Relaxed structures: I4/m Ti5Se4(110) on R-3m Bi(0001)

7 cells of Ti5Se4(110) on 9 of Bi(0001), with [1-1-7] along [1-210]; the film is strained by −0.6% and −3.6% in the plane and +1.4% along its normal. The learned potential PET-MAD placed the film on the substrate, for up to three pairs of terminations. DFT then relaxed up to 6 Å on each side of the interface, with the rest of the substrate held and the rest of the film rigid, and the same atoms of each slab alone.

The interface (54 Bi, 56 Se and 70 Ti atoms), relaxed in r2SCAN+rVV10:
180
Lattice="13.5711 0 0 -6.7855 11.7529 0 0 0 38.4" pbc="T T F"
Bi -0.006 2.616 7.209
Bi 4.518 2.616 7.209
Bi 9.041 2.616 7.209
Bi -2.268 6.534 7.209
Bi 2.256 6.534 7.209
Bi 6.78 6.534 7.209
Bi -4.53 10.451 7.209
Bi -0.006 10.451 7.209
Bi 4.518 10.451 7.209
Bi 4.516 0.007 8.81
Bi 9.04 0.007 8.81
Bi 13.564 0.007 8.81
Bi 2.254 3.925 8.81
Bi 6.778 3.925 8.81
Bi 11.302 3.925 8.81
Bi -0.007 7.842 8.81
Bi 4.516 7.842 8.81
Bi 9.04 7.842 8.81
Bi 2.259 1.305 11.357
Bi 6.783 1.305 11.357
Bi 11.306 1.305 11.357
Bi -0.003 5.223 11.357
Bi 4.521 5.223 11.357
Bi 9.044 5.223 11.357
Bi -2.265 9.14 11.357
Bi 2.259 9.14 11.357
Bi 6.783 9.14 11.357
Bi 9.051 2.614 12.949
Bi -4.511 10.448 12.945
Bi -0.022 2.622 12.963
Bi 4.51 2.597 12.97
Bi -2.265 6.516 12.972
Bi 2.269 6.533 12.951
Bi 6.752 6.541 12.954
Bi 4.52 10.444 12.976
Bi -0.007 10.466 12.969
Bi 6.808 3.931 15.226
Bi -0.032 7.835 15.242
Bi 8.872 7.787 15.311
Bi -6.659 11.721 15.312
Bi 2.193 3.922 15.374
Bi 8.998 0.036 15.535
Bi -2.263 3.981 15.537
Bi 4.405 7.889 15.533
Bi -2.25 11.717 15.519
Bi 4.568 5.112 16.882
Bi -2.342 8.905 16.894
Bi 11.502 1.198 16.974
Bi 6.72 1.474 17.001
Bi 8.899 5.271 17.028
Bi 0.012 5.363 16.995
Bi 6.741 9.193 16.994
Bi 2.252 1.391 17.066
Bi 2.03 9.197 17.13
Ti 12.808 1.115 19.846
Ti 2.191 2.769 19.825
Se -0.213 3.593 19.815
Ti 5.102 4.498 19.827
Se 2.664 5.288 19.803
Ti 8.06 6.158 19.831
Se 5.646 6.994 19.793
Ti -2.592 7.893 19.843
Se 8.555 8.656 19.804
Se 7.567 0.271 19.872
Se 10.385 2.011 19.901
Ti 0.318 9.54 19.886
Se -2.104 10.41 19.865
Ti 3.178 11.218 19.919
Se 4.552 2.105 20.513
Se 7.454 3.786 20.511
Se -3.163 5.489 20.529
Se -0.263 7.144 20.519
Se 5.526 10.479 20.544
Se 1.609 0.405 20.55
Se 2.651 8.812 20.615
Ti 11.542 3.476 21.645
Ti 0.853 5.114 21.636
Ti 3.798 6.779 21.609
Ti 6.71 8.486 21.63
Ti -3.974 10.168 21.627
Ti 5.733 0.134 21.664
Ti 8.579 1.79 21.676
Ti 3.431 4.031 22.043
Ti 6.355 5.718 22.041
Ti 11.184 0.683 22.07
Ti 0.514 2.349 22.064
Ti 9.283 7.41 22.057
Ti -1.385 9.086 22.062
Ti 1.513 10.758 22.099
Ti 3.079 1.295 22.479
Ti 5.989 2.974 22.479
Ti 8.902 4.668 22.47
Ti -1.737 6.335 22.489
Ti 1.149 7.991 22.509
Ti 4.084 9.681 22.527
Ti 6.959 11.351 22.505
Se 7.153 0.965 23.624
Se 10.064 2.65 23.586
Se -0.593 4.313 23.595
Se 2.32 5.981 23.565
Se 5.232 7.657 23.567
Se 8.139 9.347 23.581
Se -2.535 11.034 23.578
Ti 9.516 0.233 24.309
Se 1.27 1.075 24.329
Ti 12.415 1.911 24.302
Se 4.175 2.759 24.319
Ti 1.757 3.586 24.299
Se 7.088 4.444 24.316
Ti 4.669 5.265 24.302
Se 10.004 6.12 24.321
Ti 7.585 6.95 24.298
Se -0.659 7.793 24.333
Ti -3.076 8.632 24.301
Se 2.251 9.462 24.344
Ti -0.174 10.307 24.306
Se 5.154 11.151 24.34
Ti 11.453 0.245 26.72
Se 9.03 1.076 26.703
Ti 0.79 1.924 26.72
Se 11.938 2.755 26.703
Ti 3.698 3.603 26.72
Se 1.275 4.434 26.703
Ti 6.606 5.282 26.72
Se 4.183 6.113 26.703
Ti 9.514 6.961 26.72
Se 7.091 7.792 26.703
Ti -1.149 8.64 26.72
Se -3.572 9.471 26.703
Ti 1.759 10.319 26.72
Se -0.663 11.15 26.703
Se 3.149 1.197 27.467
Se 6.057 2.876 27.467
Se 8.965 4.555 27.467
Se -1.698 6.234 27.467
Se 1.21 7.913 27.467
Se 4.118 9.592 27.467
Se 7.027 11.271 27.467
Ti 7.221 0.855 28.528
Ti 10.129 2.534 28.528
Ti -0.534 4.213 28.528
Ti 2.374 5.893 28.528
Ti 5.282 7.572 28.528
Ti 8.19 9.251 28.528
Ti -2.473 10.929 28.528
Ti 12.69 1.462 28.945
Ti 2.027 3.141 28.945
Ti 4.935 4.82 28.945
Ti 7.844 6.499 28.945
Ti -2.819 8.178 28.945
Ti 0.089 9.857 28.945
Ti 2.997 11.536 28.945
Ti 1.689 0.369 29.429
Ti 4.597 2.048 29.429
Ti 7.505 3.727 29.429
Ti 10.413 5.406 29.429
Ti -0.25 7.085 29.429
Ti 2.658 8.764 29.429
Ti 5.566 10.443 29.429
Se 5.748 0.05 30.498
Se 8.656 1.729 30.498
Se 11.564 3.408 30.498
Se 0.901 5.087 30.498
Se 3.809 6.766 30.498
Se 6.717 8.445 30.498
Se -3.946 10.124 30.498
Ti 11.029 0.979 30.967
Ti 0.366 2.658 30.967
Ti 3.274 4.337 30.967
Ti 6.182 6.016 30.967
Ti 9.09 7.695 30.967
Ti -1.573 9.374 30.967
Ti 1.335 11.053 30.967
Se 13.423 0.192 31.241
Se 2.76 1.871 31.241
Se 5.668 3.55 31.241
Se 8.576 5.229 31.241
Se -2.087 6.908 31.241
Se 0.821 8.587 31.241
Se 3.729 10.266 31.241

The strained slab of I4/m Ti5Se4(110) alone (56 Se and 70 Ti atoms), relaxed in r2SCAN+rVV10:
126
Lattice="13.5711 0 0 -6.7855 11.7529 0 0 0 25.6" pbc="T T F"
Se 7.552 0.281 7.066
Se 10.46 1.96 7.066
Se -0.203 3.639 7.066
Se 2.706 5.318 7.066
Se 5.614 6.997 7.066
Se 8.522 8.676 7.066
Se -2.141 10.355 7.066
Ti 12.858 1.166 7.307
Ti 2.195 2.845 7.307
Ti 5.103 4.524 7.307
Ti 8.011 6.203 7.307
Ti -2.652 7.882 7.307
Ti 0.256 9.561 7.307
Ti 3.164 11.24 7.307
Se 1.652 0.427 7.801
Se 4.56 2.106 7.801
Se 7.468 3.785 7.801
Se 10.376 5.464 7.801
Se -0.287 7.143 7.801
Se 2.621 8.822 7.801
Se 5.529 10.501 7.801
Ti 5.707 0.119 8.888
Ti 8.615 1.798 8.888
Ti 11.523 3.477 8.888
Ti 0.86 5.156 8.888
Ti 3.768 6.835 8.888
Ti 6.677 8.514 8.888
Ti -3.986 10.193 8.888
Ti 11.193 0.694 9.35
Ti 0.53 2.373 9.35
Ti 3.438 4.052 9.35
Ti 6.346 5.731 9.35
Ti 9.254 7.41 9.35
Ti -1.409 9.089 9.35
Ti 1.499 10.768 9.35
Ti 3.095 1.284 9.768
Ti 6.003 2.963 9.768
Ti 8.911 4.642 9.768
Ti -1.752 6.321 9.768
Ti 1.156 8 9.768
Ti 4.064 9.679 9.768
Ti 6.972 11.358 9.768
Se 7.158 0.962 10.84
Se 10.066 2.641 10.84
Se -0.597 4.32 10.84
Se 2.311 5.999 10.84
Se 5.219 7.678 10.84
Se 8.128 9.357 10.84
Se -2.535 11.036 10.84
Ti 9.511 0.242 11.562
Se 1.271 1.085 11.6
Ti 12.42 1.921 11.562
Se 4.179 2.764 11.6
Ti 1.757 3.6 11.562
Se 7.088 4.442 11.6
Ti 4.665 5.279 11.562
Se 9.995 6.122 11.6
Ti 7.573 6.958 11.562
Se -0.668 7.801 11.6
Ti -3.09 8.637 11.562
Se 2.241 9.479 11.6
Ti -0.182 10.316 11.562
Se 5.149 11.158 11.6
Ti 11.434 0.277 13.983
Se 9.011 1.108 13.966
Ti 0.771 1.956 13.983
Se 11.919 2.787 13.966
Ti 3.679 3.635 13.983
Se 1.256 4.466 13.966
Ti 6.587 5.314 13.983
Se 4.164 6.145 13.966
Ti 9.495 6.993 13.983
Se 7.072 7.824 13.966
Ti -1.168 8.672 13.983
Se -3.591 9.503 13.966
Ti 1.74 10.351 13.983
Se -0.682 11.182 13.966
Se 3.13 1.229 14.729
Se 6.038 2.908 14.729
Se 8.946 4.587 14.729
Se -1.717 6.266 14.729
Se 1.191 7.945 14.729
Se 4.099 9.624 14.729
Se 7.007 11.303 14.729
Ti 7.202 0.888 15.791
Ti 10.11 2.567 15.791
Ti -0.553 4.246 15.791
Ti 2.355 5.925 15.791
Ti 5.263 7.604 15.791
Ti 8.171 9.283 15.791
Ti -2.492 10.961 15.791
Ti 12.671 1.494 16.208
Ti 2.008 3.173 16.208
Ti 4.916 4.852 16.208
Ti 7.825 6.531 16.208
Ti -2.838 8.21 16.208
Ti 0.07 9.889 16.208
Ti 2.978 11.568 16.208
Ti 1.67 0.401 16.691
Ti 4.578 2.08 16.691
Ti 7.486 3.759 16.691
Ti 10.394 5.438 16.691
Ti -0.269 7.117 16.691
Ti 2.639 8.796 16.691
Ti 5.547 10.475 16.691
Se 5.729 0.082 17.761
Se 8.637 1.761 17.761
Se 11.545 3.44 17.761
Se 0.882 5.119 17.761
Se 3.79 6.798 17.761
Se 6.698 8.477 17.761
Se -3.965 10.156 17.761
Ti 11.01 1.011 18.23
Ti 0.347 2.69 18.23
Ti 3.255 4.369 18.23
Ti 6.163 6.048 18.23
Ti 9.071 7.727 18.23
Ti -1.592 9.406 18.23
Ti 1.316 11.085 18.23
Se 13.404 0.224 18.504
Se 2.741 1.903 18.504
Se 5.649 3.582 18.504
Se 8.557 5.261 18.504
Se -2.106 6.94 18.504
Se 0.802 8.619 18.504
Se 3.71 10.298 18.504
